Relaxed surfaces of TaNbHf2C4 (Imma)

Miller indices refer to the conventional cell with roughly a = 6.4 Å, b = 6.4 Å, c = 9.1 Å. A slab's termination, or an adsorbate's site, needn't be the most stable one. Unless it was free, the lattice is the bulk crystal's, which may come from another functional.

A (001) slab (24 C, 12 Hf, 6 Nb and 6 Ta atoms), relaxed in r2SCAN with the first 16 atoms held:
48
Lattice="6.4298 0 0 0 6.432 0 0 0 26.4312" pbc="T T F"
C 0 0.029 12.113
C 3.215 0.029 12.053
Nb 1.607 1.608 12.083
Nb 4.822 1.608 12.083
C 0 3.187 12.113
C 3.215 3.187 12.053
Hf 1.607 4.824 12.083
Hf 4.822 4.824 12.083
C 1.564 1.608 14.341
C 4.866 1.608 14.341
Ta 0 0 14.36
Hf 3.215 0 14.36
Ta 0 3.216 14.36
Hf 3.215 3.216 14.36
C 1.564 4.824 14.378
C 4.866 4.824 14.378
C 0 3.26 7.51
C 3.215 3.257 7.548
C 0 6.388 7.51
C 3.215 6.391 7.548
Hf 1.61 1.608 7.594
Hf 4.82 1.608 7.594
Nb 1.609 4.824 7.691
Nb 4.821 4.824 7.691
Ta 3.215 0.03 9.844
C 1.646 1.608 9.794
C 4.784 1.608 9.794
Ta 3.215 3.186 9.844
C 1.645 4.824 9.769
C 4.785 4.824 9.769
Hf 0 0.02 9.851
Hf 0 3.196 9.851
Hf 1.587 1.608 16.594
Hf 4.843 1.608 16.594
C 0 3.238 16.637
Nb 1.573 4.824 16.598
Nb 4.857 4.824 16.598
C 0 6.41 16.637
C 3.215 3.239 16.683
C 3.215 6.409 16.683
Ta 3.215 3.22 18.747
Ta 3.215 6.428 18.747
Hf 0 3.22 18.849
Hf 0 6.428 18.849
C 1.666 1.608 18.939
C 4.764 1.608 18.939
C 1.665 4.824 18.919
C 4.765 4.824 18.919

A (110) slab (24 C, 12 Hf, 6 Nb and 6 Ta atoms), relaxed in r2SCAN:
48
Lattice="6.4349 0 0 -0.0079 6.4349 0 0 0 26.4295" pbc="T T F"
C 3.262 3.225 7.548
C 6.381 3.225 7.518
C 3.262 6.426 7.499
C 6.376 6.427 7.51
Hf 1.606 1.611 7.592
Hf 1.602 4.823 7.59
Nb 4.826 1.615 7.688
Ta 4.822 4.827 7.693
Hf 0.02 0 9.85
Hf 3.197 0.001 9.846
C 1.616 1.639 9.801
C 4.816 1.64 9.763
Nb 0.029 3.218 9.84
Ta 3.182 3.218 9.841
C 1.612 4.796 9.789
C 4.812 4.797 9.758
C 3.182 3.209 12.049
C 0.031 0.008 12.115
C 3.185 0.008 12.106
Ta 1.607 1.608 12.081
Hf 4.825 1.61 12.077
C 0.03 3.209 12.064
Nb 1.602 4.825 12.071
Hf 4.821 4.826 12.08
Ta 0.002 0.001 14.349
C 1.599 1.578 14.314
Hf 3.214 3.217 14.35
C 1.595 4.859 14.324
Nb 3.219 0.001 14.358
C 4.833 1.575 14.366
Hf -0.005 3.217 14.352
C 4.829 4.859 14.38
Hf 1.607 1.589 16.58
Nb 4.824 1.576 16.59
Hf 1.603 4.847 16.583
Ta 4.82 4.858 16.588
C 3.24 6.426 16.641
C 6.397 6.426 16.628
C 3.243 3.227 16.671
C 6.4 3.226 16.667
Ta 3.214 3.216 18.736
Nb 6.425 3.216 18.741
Hf 3.222 0.001 18.84
Hf 6.433 0.001 18.837
C 1.615 1.66 18.919
C 4.817 1.659 18.911
C 1.612 4.774 18.931
C 4.813 4.778 18.881
